Relaxed structures from a DFT study of interstitial As in Al7BN8 (Cm)

They can include metastable forms and reference structures, such as a clean host or a free molecule. Learned potentials proposed many of the starting structures, and made any amorphous part.

A periodic cell (Al42AsB6N48, charge -3), relaxed in HSE06:
97
Lattice="9.7657 0 0.0055 4.8829 -9.1373 0.0027 -0.0177 0 -10.5579" pbc="T T T"
Al 4.857 -9.116 -10.544
N 7.99 -9.072 -10.518
Al 9.867 -9.091 -10.517
Al 4.964 -6.068 -10.519
N 12.851 -6.054 -10.536
N 7.852 -3.01 -10.451
Al 9.704 -3.042 -10.422
Al 4.938 -3.009 -10.326
N 5.463 -7.617 -9.633
Al 7.348 -7.583 -9.631
Al 12.23 -7.56 -9.629
N 10.355 -7.548 -9.62
N 5.541 -4.606 -9.603
N 10.254 -4.601 -9.573
Al 12.176 -4.573 -9.578
Al 7.368 -4.546 -9.572
Al 7.369 -1.474 -9.577
N 10.279 -1.468 -9.587
N 5.543 -1.419 -9.591
Al 2.445 -1.403 -9.548
N 3.384 -3.007 -9.302
Al 4.816 -4.554 -7.89
Al 4.827 -1.494 -7.869
Al 4.899 -7.579 -7.849
N 7.88 -7.604 -7.826
Al 9.776 -7.636 -7.835
N 12.755 -7.569 -7.808
Al 9.818 -4.58 -7.789
Al 9.815 -1.497 -7.801
N 2.922 -4.927 -7.744
N 7.908 -4.406 -7.735
N 7.907 -1.65 -7.744
N 2.93 -1.131 -7.733
Al 2.548 -3.013 -7.276
N 5.703 -3.035 -7.065
N 5.625 -9.076 -6.997
B 12.183 -6.163 -6.99
N 5.485 -6.058 -6.991
N 10.525 -6.14 -6.978
Al 7.326 -6.049 -6.95
B 7.318 -3.036 -7.018
N 10.446 -3.034 -7.016
B 7.286 -9.08 -6.949
N 5.475 -0.006 -6.943
Al 7.316 -0.022 -6.942
N 7.761 -9.085 -5.479
N 3.182 -3.046 -5.539
N 12.7 -6.176 -5.449
N 7.887 -3.045 -5.404
Al 4.836 -6.089 -5.273
Al 5.024 -3.046 -5.33
Al 9.78 -3.04 -5.292
Al 5.023 -9.121 -5.236
N 12.897 -9.134 -5.231
N 7.973 -6.113 -5.221
Al 9.84 -6.143 -5.244
Al 4.75 -0.05 -5.205
Al 2.474 -4.528 -4.63
N 5.523 -4.577 -4.409
Al 7.372 -4.587 -4.394
N 10.333 -4.572 -4.381
N 5.56 -1.549 -4.407
Al 7.387 -1.501 -4.387
N 10.332 -7.666 -4.322
Al 12.217 -7.663 -4.34
N 5.467 -7.568 -4.324
Al 7.366 -7.64 -4.301
Al 2.524 -1.7 -4.319
N 10.356 -1.55 -4.339
N 3.396 -0.72 -3.015
N 3.218 -4.886 -2.884
B 2.749 -3.525 -2.782
Al 4.929 -7.6 -2.559
Al 9.733 -7.645 -2.562
Al 5.073 -4.584 -2.619
Al 9.709 -4.594 -2.605
Al 5.014 -1.406 -2.625
Al 9.717 -1.449 -2.594
N 12.787 -7.782 -2.489
N 7.794 -4.628 -2.518
N 7.819 -1.351 -2.508
N 7.845 -7.295 -2.433
N 5.525 -9.123 -1.712
N 10.633 -9.074 -1.678
B 12.201 -9.089 -1.697
Al 7.381 -9.032 -1.707
N 5.681 -6.08 -1.699
N 10.391 -6.071 -1.736
Al 12.236 -6.146 -1.709
B 7.3 -6.046 -1.7
N 10.06 -3.017 -1.706
N 5.38 -3.003 -1.648
Al 7.316 -2.987 -1.65
As 2.155 -2.905 -1.062
N 12.766 -9.099 -0.103
N 7.856 -6.04 -0.111
Al 9.739 -6.07 0.002

A periodic cell (Al42AsB6N48, charge -3, atomic moments summing to 1 μB), relaxed in HSE06:
97
Lattice="9.7657 0 0.0055 4.8829 -9.1373 0.0027 -0.0177 0 -10.5579" pbc="T T T"
N 7.988 -9.085 -10.522
Al 9.869 -9.103 -10.522
Al 14.616 -9.117 -10.544
Al 4.963 -6.064 -10.524
N 12.844 -6.051 -10.547
N 7.872 -3.014 -10.421
Al 9.72 -3.039 -10.432
Al 4.935 -3.014 -10.333
N 5.458 -7.618 -9.637
Al 7.345 -7.586 -9.644
N 10.352 -7.552 -9.623
Al 12.228 -7.567 -9.639
N 5.531 -4.608 -9.587
N 10.294 -4.591 -9.591
Al 12.198 -4.588 -9.56
Al 7.357 -4.543 -9.566
Al 7.363 -1.482 -9.572
N 10.301 -1.469 -9.596
N 5.537 -1.425 -9.575
Al 2.451 -1.406 -9.54
N 3.347 -3.01 -9.369
Al 4.898 -7.577 -7.855
Al 4.834 -4.562 -7.872
Al 4.84 -1.487 -7.856
N 7.875 -7.623 -7.829
Al 9.779 -7.633 -7.839
N 12.753 -7.556 -7.814
Al 9.817 -4.571 -7.804
Al 9.81 -1.499 -7.811
N 2.936 -4.905 -7.718
N 7.905 -4.412 -7.729
N 7.901 -1.649 -7.735
N 2.939 -1.148 -7.719
Al 2.542 -3.014 -7.23
N 5.622 -9.078 -7.005
B 7.294 -9.059 -6.976
B 12.188 -6.162 -6.987
N 5.487 -6.068 -6.982
N 10.52 -6.128 -6.984
N 5.678 -3.035 -7.035
B 7.317 -3.036 -6.995
N 10.443 -3.031 -7.017
N 10.36 -9.132 -6.936
Al 7.326 -6.059 -6.947
Al 7.317 -0.013 -6.944
N 7.77 -9.054 -5.508
N 12.702 -6.189 -5.465
N 3.114 -3.037 -5.428
N 7.891 -3.042 -5.4
Al 4.84 -6.088 -5.26
Al 4.985 -3.046 -5.289
Al 9.786 -3.033 -5.288
Al 5.001 -9.106 -5.245
N 12.888 -9.134 -5.231
N 7.974 -6.11 -5.22
Al 9.838 -6.134 -5.243
Al 4.769 -0.028 -5.193
Al 2.452 -4.593 -4.594
N 5.527 -4.575 -4.412
Al 7.369 -4.585 -4.387
N 10.338 -4.563 -4.373
Al 2.513 -1.519 -4.428
N 5.547 -1.543 -4.408
Al 7.37 -1.5 -4.382
Al 12.215 -7.663 -4.331
N 5.466 -7.571 -4.319
Al 7.369 -7.628 -4.283
N 10.335 -7.65 -4.319
N 10.367 -1.532 -4.345
N 3.397 -0.656 -3.07
N 3.24 -5.022 -2.925
B 3.01 -3.593 -2.688
Al 9.716 -7.67 -2.561
Al 4.916 -7.58 -2.552
Al 5.068 -4.559 -2.612
Al 9.707 -4.61 -2.602
Al 4.965 -1.468 -2.623
Al 9.708 -1.435 -2.599
N 12.773 -7.814 -2.486
N 7.8 -4.647 -2.521
N 7.819 -1.345 -2.521
N 7.837 -7.293 -2.422
N 5.509 -9.108 -1.716
N 10.615 -9.104 -1.688
B 12.187 -9.117 -1.719
Al 7.363 -9.048 -1.712
Al 12.217 -6.184 -1.722
N 5.685 -6.069 -1.693
N 10.38 -6.089 -1.732
B 7.297 -6.039 -1.702
N 9.969 -3.018 -1.721
N 5.474 -3.002 -1.607
Al 7.377 -2.991 -1.639
As 2.123 -2.808 -1.243
N 12.759 -9.11 -0.095
N 7.86 -6.035 -0.093
Al 9.74 -6.07 0.002

A periodic cell (Al42AsB6N48, charge +3), relaxed in DD-RSH-CAM:
97
Lattice="9.7657 0 0.0055 4.8829 -9.1373 0.0027 -0.0177 0 -10.5579" pbc="T T T"
Al 5.032 -6.091 -10.546
N 12.938 -6.101 -10.546
N 8.002 -3.063 -10.544
Al 9.87 -3.086 -10.524
N 3.116 0 -10.464
Al 12.35 -7.699 -9.897
N 10.517 -7.589 -9.799
Al 7.407 -7.537 -9.752
Al 7.346 -4.524 -9.657
Al 2.439 -1.554 -9.705
N 5.465 -1.555 -9.65
Al 7.34 -1.574 -9.705
N 5.526 -7.656 -9.619
Al 2.476 -4.659 -9.626
N 5.468 -4.55 -9.612
N 10.361 -4.628 -9.589
N 10.342 -1.528 -9.602
N 8.435 -7.073 -8.142
N 12.68 -7.816 -8.039
Al 10.668 -7.321 -8.021
Al 4.809 -7.609 -7.92
Al 4.953 -1.602 -7.908
Al 9.686 -1.637 -7.885
Al 4.967 -4.605 -7.838
Al 9.746 -4.548 -7.848
N 7.849 -4.35 -7.778
N 3.017 -1.686 -7.821
N 7.782 -1.71 -7.8
N 3.053 -4.744 -7.707
B 8.694 -8.255 -7.498
N 9.996 -8.928 -7.101
N 5.529 -6.172 -7.016
Al 7.376 -5.967 -7.006
B 7.286 -3.066 -6.994
N 10.363 -3.05 -6.97
N 5.656 -3.049 -6.983
N 0.599 -0.075 -6.968
Al 7.395 -0.105 -7.016
N 10.702 -5.902 -6.874
Al 2.416 -3.179 -6.907
As 2.385 -0.26 -6.848
B 12.163 -5.679 -6.697
N 12.756 -6.04 -5.355
N 7.818 -3.059 -5.406
Al 4.891 -6.101 -5.27
N 7.964 -6.138 -5.271
N 7.874 -0.003 -5.276
Al 9.74 -9.136 -5.156
Al 9.834 -6.08 -5.199
N 3.068 -3.057 -5.204
Al 4.954 -3.069 -5.232
Al 9.702 -3.065 -5.247
N 2.939 -0.123 -5.111
Al 9.74 -0.028 -5.142
N 5.474 -4.608 -4.359
Al 7.347 -4.607 -4.362
N 5.456 -1.518 -4.365
Al 7.325 -1.536 -4.355
N 5.44 -7.616 -4.35
Al 7.308 -7.555 -4.262
N 10.347 -7.626 -4.347
Al 12.213 -7.628 -4.34
Al 2.458 -4.526 -4.265
N 10.348 -4.543 -4.326
N 10.311 -1.569 -4.321
Al 2.409 -1.677 -4.172
Al 4.952 -4.576 -2.568
Al 9.812 -4.583 -2.555
Al 4.944 -1.564 -2.555
N 12.788 -7.756 -2.53
Al 4.932 -7.636 -2.549
Al 9.839 -7.606 -2.545
N 7.921 -7.494 -2.487
N 7.902 -4.709 -2.542
N 3.035 -4.438 -2.481
Al 9.798 -1.534 -2.53
N 7.892 -1.418 -2.549
N 3.03 -1.7 -2.416
B 7.342 -0.066 -1.763
N 5.698 -0.029 -1.756
N 5.713 -6.103 -1.743
B 7.339 -6.066 -1.729
N 10.432 -6.083 -1.724
Al 12.264 -6.091 -1.7
B 2.45 -3.079 -1.667
N 5.54 -3.069 -1.708
Al 7.372 -3.071 -1.711
N 10.584 -3.062 -1.704
N 0.675 -0.016 -1.721
Al 2.506 -0.008 -1.67
N 7.864 -6.039 -0.199
N 7.917 -0.102 -0.242
N 2.966 -3.097 -0.089
Al 9.765 -6.092 -0.017
Al 4.865 -3.075 -0.007
Al 0.036 -0.036 -0.012
Al 5.024 -0.005 0.003

A periodic cell (Al42AsB6N48, charge +2, atomic moments summing to 0.7 μB), relaxed in DD-RSH-CAM:
97
Lattice="9.7657 0 0.0055 4.8829 -9.1373 0.0027 -0.0177 0 -10.5579" pbc="T T T"
Al 5.025 -6.086 -10.541
N 12.928 -6.098 -10.543
N 8.008 -3.063 -10.544
Al 9.875 -3.08 -10.532
N 3.116 -0.001 -10.493
Al 12.326 -7.684 -9.868
N 10.487 -7.585 -9.792
Al 7.402 -7.563 -9.727
Al 2.452 -1.572 -9.746
Al 7.362 -1.565 -9.715
N 5.507 -1.548 -9.687
N 5.516 -7.646 -9.622
Al 2.479 -4.647 -9.625
N 10.363 -4.621 -9.594
N 5.462 -4.54 -9.612
Al 7.344 -4.52 -9.648
N 10.341 -1.521 -9.617
N 8.371 -7.211 -8.073
N 12.653 -7.81 -8.027
Al 10.544 -7.366 -7.998
N 3.126 -1.838 -8.03
Al 4.798 -7.606 -7.914
Al 4.976 -1.639 -7.949
Al 9.692 -1.61 -7.887
Al 4.952 -4.602 -7.837
Al 9.76 -4.533 -7.849
N 7.863 -4.38 -7.779
N 7.786 -1.718 -7.805
N 3.038 -4.763 -7.71
B 8.606 -8.411 -7.423
N 9.979 -8.993 -7.072
N 5.522 -6.159 -7.019
Al 7.374 -6.003 -6.998
N 5.685 -3.065 -6.986
B 7.296 -3.078 -6.995
N 10.375 -3.039 -6.985
Al 7.394 -0.109 -7.013
N 0.527 -0.028 -6.984
N 10.676 -5.918 -6.887
Al 2.444 -3.141 -6.943
B 12.149 -5.698 -6.72
As 2.329 -0.454 -6.721
N 12.75 -6.034 -5.366
N 7.837 -3.05 -5.406
N 12.748 -9.132 -5.265
Al 4.888 -6.089 -5.278
N 7.965 -6.114 -5.259
Al 9.724 -3.044 -5.26
Al 9.832 -6.067 -5.2
Al 4.971 -3.059 -5.239
N 3.091 -3.044 -5.218
Al 9.734 -0.004 -5.157
Al 9.747 -9.121 -5.12
N 2.999 -0.024 -4.932
N 5.483 -4.6 -4.36
Al 7.355 -4.592 -4.362
N 5.476 -1.52 -4.356
Al 7.335 -1.528 -4.353
N 5.429 -7.594 -4.343
N 10.365 -7.598 -4.335
Al 12.219 -7.614 -4.342
Al 2.466 -4.51 -4.289
N 10.355 -4.527 -4.334
N 10.318 -1.547 -4.328
Al 7.309 -7.522 -4.233
Al 2.429 -1.639 -4.189
Al 4.956 -4.571 -2.574
Al 9.817 -4.571 -2.562
Al 4.943 -1.561 -2.559
N 12.789 -7.747 -2.529
Al 4.93 -7.625 -2.547
Al 9.836 -7.588 -2.544
N 7.916 -7.447 -2.454
N 7.908 -4.697 -2.536
N 3.04 -4.445 -2.505
Al 9.809 -1.524 -2.539
N 7.901 -1.409 -2.544
N 3.029 -1.708 -2.421
N 5.697 -0.017 -1.764
B 7.346 -0.049 -1.763
Al 7.392 -9.136 -1.683
N 5.711 -6.093 -1.735
B 7.346 -6.071 -1.711
N 10.434 -6.069 -1.722
Al 12.268 -6.083 -1.7
B 2.463 -3.077 -1.682
N 5.547 -3.066 -1.715
Al 7.378 -3.063 -1.709
N 10.583 -3.055 -1.715
N 0.677 -0.005 -1.727
N 7.861 -6.041 -0.165
N 7.916 -0.077 -0.24
N 2.967 -3.112 -0.143
Al 9.762 -6.082 -0.019
Al 4.865 -3.066 -0.015
Al 0.038 -0.021 -0.015
Al 5.019 -0.004 -0.006

A periodic cell (Al42AsB6N48, charge +1), relaxed in DD-RSH-CAM:
97
Lattice="9.7657 0 0.0055 4.8829 -9.1373 0.0027 -0.0177 0 -10.5579" pbc="T T T"
Al 4.974 -6.064 -10.55
Al 4.994 -0.001 -10.553
Al 9.719 -6.08 -10.545
N 12.874 -6.086 -10.523
Al 4.837 -3.058 -10.548
N 7.991 -3.053 -10.526
Al 9.856 -3.074 -10.547
Al 7.333 -7.569 -9.78
Al 2.451 -1.569 -9.78
N 10.387 -7.602 -9.668
Al 12.234 -7.592 -9.69
N 5.504 -1.537 -9.67
Al 7.35 -1.547 -9.693
N 5.433 -7.615 -9.649
Al 2.455 -4.61 -9.636
N 10.337 -4.6 -9.606
N 5.454 -4.539 -9.609
Al 7.338 -4.529 -9.632
N 10.315 -1.523 -9.647
N 8.038 -7.17 -8.106
N 3.155 -1.962 -8.103
Al 4.797 -7.535 -7.897
Al 9.835 -7.467 -7.926
Al 4.953 -1.671 -7.928
Al 9.681 -1.603 -7.895
As 7.126 -9.136 -7.77
N 12.661 -7.523 -7.789
N 2.994 -4.83 -7.776
Al 4.898 -4.587 -7.843
Al 9.781 -4.552 -7.839
N 7.876 -4.307 -7.769
N 7.776 -1.613 -7.792
N 5.507 -6.103 -6.997
N 10.589 -6.068 -6.969
B 12.182 -6.092 -6.988
Al 7.343 -5.931 -6.994
Al 2.46 -3.207 -6.997
N 5.705 -3.073 -6.974
B 7.301 -3.045 -6.99
N 10.389 -3.036 -6.994
N 0.488 0.001 -7.03
Al 7.377 0 -6.954
N 5.034 -0.001 -6.856
B 3.56 -0.001 -6.359
N 12.763 -6.096 -5.389
N 7.88 -3.039 -5.391
Al 4.884 -6.094 -5.272
N 8.002 -6.096 -5.267
N 3.119 -3.043 -5.269
Al 9.767 -3.043 -5.27
Al 9.886 -6.073 -5.234
Al 5.003 -3.066 -5.238
Al 0.04 0 -5.216
N 7.888 0 -5.21
N 3.27 -0.001 -4.976
Al 5.158 -0.001 -4.928
N 5.5 -7.612 -4.357
N 5.502 -4.608 -4.355
Al 7.381 -4.589 -4.362
Al 2.498 -4.549 -4.364
N 10.384 -4.53 -4.353
N 10.384 -1.526 -4.354
Al 12.306 -7.582 -4.297
Al 7.381 -7.524 -4.276
N 10.459 -7.536 -4.261
Al 2.499 -1.615 -4.278
N 5.576 -1.603 -4.264
Al 7.423 -1.555 -4.3
Al 4.974 -7.623 -2.554
Al 4.957 -4.563 -2.579
Al 9.84 -4.576 -2.576
Al 9.857 -1.516 -2.551
N 12.834 -7.742 -2.483
Al 9.843 -7.565 -2.513
N 7.927 -7.444 -2.487
N 7.925 -4.681 -2.541
N 3.042 -4.456 -2.542
N 3.045 -1.694 -2.49
Al 4.96 -1.573 -2.516
N 7.951 -1.396 -2.485
N 5.706 -6.082 -1.741
N 10.436 -6.063 -1.681
Al 12.271 -6.08 -1.688
B 7.348 -6.049 -1.719
B 2.464 -3.088 -1.72
N 5.553 -3.075 -1.684
Al 7.388 -3.058 -1.691
N 10.59 -3.056 -1.737
N 0.686 0 -1.715
Al 2.52 0 -1.729
N 5.719 0 -1.748
B 7.36 0 -1.713
N 7.842 -6.032 -0.205
N 2.96 -3.105 -0.206
N 7.872 0 -0.14
N 3.147 0 -0.021
Al 9.76 -0.001 -0.004

A periodic cell (Al42AsB6N48, atomic moments summing to 0.6 μB), relaxed in DD-RSH-CAM:
97
Lattice="9.7657 0 0.0055 4.8829 -9.1373 0.0027 -0.0177 0 -10.5579" pbc="T T T"
Al 4.92 -3.046 -10.552
N 8.045 -9.133 -10.541
Al 9.908 -9.115 -10.524
Al 5.025 -6.115 -10.526
N 12.928 -6.097 -10.538
Al 7.405 -4.605 -9.818
Al 7.404 -1.486 -9.82
Al 2.56 -4.585 -9.68
N 10.478 -4.588 -9.705
Al 2.561 -1.508 -9.68
N 10.48 -1.505 -9.707
N 5.511 -7.651 -9.616
Al 7.398 -7.66 -9.635
N 10.394 -7.579 -9.614
Al 12.281 -7.571 -9.631
N 5.514 -4.553 -9.622
N 5.514 -1.539 -9.623
N 8.184 -5.091 -8.155
N 8.187 -0.991 -8.162
As 7.865 -3.044 -8.01
Al 9.983 -4.665 -7.934
Al 9.984 -1.426 -7.935
N 7.941 -7.881 -7.77
Al 4.959 -7.607 -7.847
Al 9.843 -7.624 -7.845
N 12.822 -7.347 -7.766
N 3.046 -4.649 -7.796
Al 4.952 -4.595 -7.834
Al 4.952 -1.498 -7.834
N 3.047 -1.444 -7.797
N 5.777 -9.113 -6.985
Al 12.287 -8.975 -7.003
Al 7.404 -6.252 -7.004
N 5.57 -6.089 -6.98
N 10.657 -6.117 -6.985
B 12.254 -6.084 -6.981
Al 2.485 -3.046 -6.958
N 10.374 -3.046 -6.995
B 2.487 -0.005 -6.986
N 5.57 -0.004 -6.98
N 5.554 -3.045 -6.744
B 6.974 -3.044 -6.338
N 12.761 -6.07 -5.382
N 2.995 -0.022 -5.388
Al 9.762 -9.135 -5.265
N 12.886 -9.13 -5.265
Al 4.879 -6.095 -5.267
N 8.003 -6.1 -5.266
Al 9.887 -6.093 -5.262
Al 9.735 -3.046 -5.253
Al 0.121 0.001 -5.267
N 3.022 -3.046 -5.196
N 7.756 -3.047 -5.109
Al 4.838 -3.046 -5.047
N 5.501 -7.596 -4.361
Al 7.38 -7.61 -4.374
N 10.383 -7.633 -4.359
Al 12.262 -7.62 -4.372
N 10.339 -4.551 -4.351
N 10.339 -1.541 -4.351
Al 7.322 -4.699 -4.263
Al 2.447 -4.556 -4.336
N 5.453 -4.618 -4.298
Al 2.447 -1.536 -4.337
N 5.454 -1.474 -4.299
Al 7.323 -1.393 -4.264
Al 4.961 -7.627 -2.583
Al 9.844 -7.602 -2.581
N 7.929 -7.512 -2.551
Al 9.841 -4.591 -2.563
Al 9.841 -1.502 -2.563
N 12.811 -7.718 -2.549
N 7.926 -4.754 -2.511
Al 4.942 -4.582 -2.525
N 3.038 -4.44 -2.51
N 3.037 -1.653 -2.511
Al 4.942 -1.51 -2.526
N 7.927 -1.339 -2.512
Al 7.401 -3.046 -1.798
N 10.628 -3.046 -1.765
N 5.561 -9.128 -1.721
Al 7.395 -9.136 -1.695
N 10.602 -9.116 -1.724
B 12.252 -9.085 -1.727
N 5.719 -6.112 -1.726
B 7.369 -6.144 -1.728
N 10.444 -6.101 -1.718
Al 12.278 -6.094 -1.692
B 2.479 -3.047 -1.734
N 5.564 -3.046 -1.725
N 12.767 -9.071 -0.225
N 7.885 -6.158 -0.226
N 3.055 -3.046 -0.155
N 8.097 -3.046 -0.149
Al 9.789 -6.09 0.003
Al 9.96 -3.046 -0.013
Al 0.023 -0.002 -0.002

A periodic cell (Al42AsB6N48, charge -1), relaxed in DD-RSH-CAM:
97
Lattice="9.7657 0 0.0055 4.8829 -9.1373 0.0027 -0.0177 0 -10.5579" pbc="T T T"
N 8.018 -9.129 -10.547
Al 9.88 -9.112 -10.544
Al 4.994 -6.123 -10.534
Al 9.75 -6.09 -10.547
N 12.897 -6.115 -10.537
Al 9.727 -0.026 -10.534
Al 7.37 -4.589 -9.817
Al 7.363 -1.491 -9.832
Al 2.536 -4.597 -9.669
N 10.455 -4.592 -9.697
Al 2.548 -1.51 -9.674
N 5.471 -1.535 -9.659
N 10.478 -1.516 -9.712
N 5.48 -7.656 -9.627
Al 7.366 -7.656 -9.641
N 10.378 -7.588 -9.624
Al 12.271 -7.614 -9.622
N 5.482 -4.558 -9.644
N 8.192 -0.769 -8.296
N 8.122 -5.075 -8.161
As 7.936 -2.977 -8.076
Al 4.915 -7.65 -7.858
Al 9.825 -7.605 -7.855
Al 9.92 -4.585 -7.92
Al 4.967 -1.502 -7.855
Al 9.908 -1.499 -7.944
N 7.921 -7.881 -7.783
N 12.787 -7.291 -7.757
N 3.054 -4.64 -7.797
Al 4.955 -4.606 -7.846
N 3.065 -1.434 -7.797
N 10.435 -9.131 -6.988
Al 12.264 -8.933 -7.031
Al 7.374 -6.256 -7.023
N 5.541 -6.116 -6.99
N 10.623 -6.082 -7.002
B 12.232 -6.043 -7.003
N 0.88 -0.012 -7.008
B 2.47 -0.028 -7.01
Al 2.528 -3.038 -6.939
N 10.481 -3.048 -6.935
N 5.542 -3.059 -6.763
B 6.977 -3.026 -6.422
N 12.738 -6.056 -5.377
N 2.98 -0.028 -5.387
Al 9.744 -9.135 -5.279
N 12.874 -9.127 -5.292
Al 4.856 -6.104 -5.28
N 7.985 -6.109 -5.282
Al 9.871 -6.084 -5.28
Al 9.743 -3.048 -5.266
Al 0.115 -0.013 -5.289
N 7.745 -3.059 -5.164
N 3.046 -3.046 -5.168
Al 4.855 -3.055 -5.059
N 5.481 -7.607 -4.372
Al 7.36 -7.613 -4.385
N 10.364 -7.629 -4.375
Al 12.244 -7.618 -4.391
Al 7.313 -4.698 -4.295
Al 2.433 -4.551 -4.332
N 5.446 -4.632 -4.309
N 10.321 -4.553 -4.342
Al 2.437 -1.541 -4.335
N 5.451 -1.473 -4.316
N 10.327 -1.542 -4.344
Al 7.319 -1.404 -4.305
N 12.787 -7.718 -2.571
Al 4.938 -7.64 -2.592
Al 9.819 -7.6 -2.596
N 7.904 -7.515 -2.559
Al 9.819 -4.592 -2.559
Al 9.82 -1.508 -2.561
N 7.904 -4.76 -2.534
Al 4.923 -4.591 -2.539
N 3.019 -4.449 -2.506
N 3.02 -1.652 -2.508
Al 4.924 -1.511 -2.546
N 7.906 -1.35 -2.55
B 12.228 -9.086 -1.756
Al 7.375 -3.051 -1.827
N 10.608 -3.052 -1.759
N 5.532 -9.134 -1.714
N 10.571 -9.116 -1.75
N 5.693 -6.12 -1.735
B 7.346 -6.144 -1.738
N 10.418 -6.106 -1.718
Al 12.253 -6.104 -1.691
B 2.456 -3.054 -1.725
N 5.538 -3.05 -1.746
Al 2.482 -0.002 -1.698
N 12.73 -9.083 -0.283
N 7.861 -6.153 -0.233
N 3.032 -3.057 -0.158
N 8.07 -3.053 -0.19
Al 4.91 -3.051 -0.012
Al 9.927 -3.05 0.002

A periodic cell (Al42AsB6N48, charge -2, atomic moments summing to 0.5 μB), relaxed in DD-RSH-CAM:
97
Lattice="9.7657 0 0.0055 4.8829 -9.1373 0.0027 -0.0177 0 -10.5579" pbc="T T T"
Al 9.898 -9.122 -10.547
N 12.9 -6.162 -10.514
Al 4.995 -6.134 -10.526
Al 9.772 -6.112 -10.541
N 3.145 -0.001 -10.55
Al 9.683 -0.044 -10.489
Al 7.377 -4.601 -9.829
Al 7.381 -1.494 -9.819
Al 2.545 -4.628 -9.664
N 10.464 -4.602 -9.703
Al 2.552 -1.517 -9.669
N 5.474 -1.541 -9.654
N 10.489 -1.541 -9.715
N 5.494 -7.658 -9.63
Al 7.367 -7.669 -9.644
Al 12.324 -7.72 -9.563
N 10.403 -7.607 -9.618
N 5.49 -4.565 -9.637
N 8.291 -0.463 -8.501
N 8.152 -5.007 -8.179
As 7.884 -2.959 -7.999
Al 9.857 -1.494 -7.962
Al 4.874 -7.68 -7.869
Al 9.839 -7.609 -7.855
Al 9.957 -4.592 -7.917
N 7.925 -7.853 -7.79
N 3.036 -4.628 -7.796
Al 4.942 -4.597 -7.825
Al 4.97 -1.517 -7.834
N 3.056 -1.409 -7.797
N 12.767 -7.251 -7.695
N 10.441 -9.127 -6.995
Al 12.279 -8.971 -7.047
Al 7.375 -6.214 -7.039
N 5.54 -6.125 -7.003
N 10.61 -6.079 -6.987
B 12.225 -6.029 -6.977
N 0.88 -0.019 -7.011
B 2.467 -0.025 -7.025
N 10.473 -3.05 -6.941
Al 2.526 -3.021 -6.936
N 5.449 -3.063 -6.783
B 6.941 -2.878 -6.398
N 12.737 -6.038 -5.359
N 2.984 -0.023 -5.386
N 12.889 -9.119 -5.298
Al 4.859 -6.101 -5.288
N 7.983 -6.104 -5.29
Al 9.864 -6.081 -5.272
Al 9.721 -3.046 -5.263
Al 0.122 -0.011 -5.291
Al 4.867 -0.005 -5.29
N 3.026 -3.044 -5.155
Al 4.84 -3.059 -5.076
N 7.764 -3.065 -5.104
N 5.485 -7.604 -4.369
Al 7.361 -7.608 -4.394
N 10.364 -7.631 -4.381
Al 12.249 -7.615 -4.406
Al 7.316 -4.682 -4.304
N 5.443 -4.631 -4.308
N 10.321 -4.555 -4.334
Al 2.428 -4.547 -4.317
Al 2.436 -1.535 -4.33
N 5.443 -1.479 -4.321
N 10.333 -1.537 -4.342
Al 7.322 -1.422 -4.342
N 12.788 -7.719 -2.592
Al 4.938 -7.65 -2.586
Al 9.818 -7.61 -2.602
N 7.903 -7.523 -2.562
Al 9.816 -4.604 -2.557
Al 4.922 -1.522 -2.553
Al 9.813 -1.505 -2.561
N 7.898 -1.357 -2.571
N 7.901 -4.775 -2.527
Al 4.926 -4.598 -2.539
N 3.019 -4.459 -2.489
N 3.018 -1.662 -2.501
N 10.557 -9.126 -1.768
B 12.224 -9.113 -1.79
Al 7.38 -3.051 -1.826
N 10.606 -3.06 -1.763
N 5.696 -6.125 -1.731
B 7.351 -6.148 -1.737
N 10.423 -6.119 -1.718
Al 12.261 -6.131 -1.674
B 2.46 -3.066 -1.72
N 5.542 -3.057 -1.741
N 0.641 -0.003 -1.696
Al 2.475 -0.01 -1.69
N 12.708 -9.115 -0.354
N 7.876 -6.165 -0.231
N 3.038 -3.073 -0.151
N 8.073 -3.066 -0.174
Al 4.917 -3.057 -0.004
Al 9.937 -3.062 -0.006
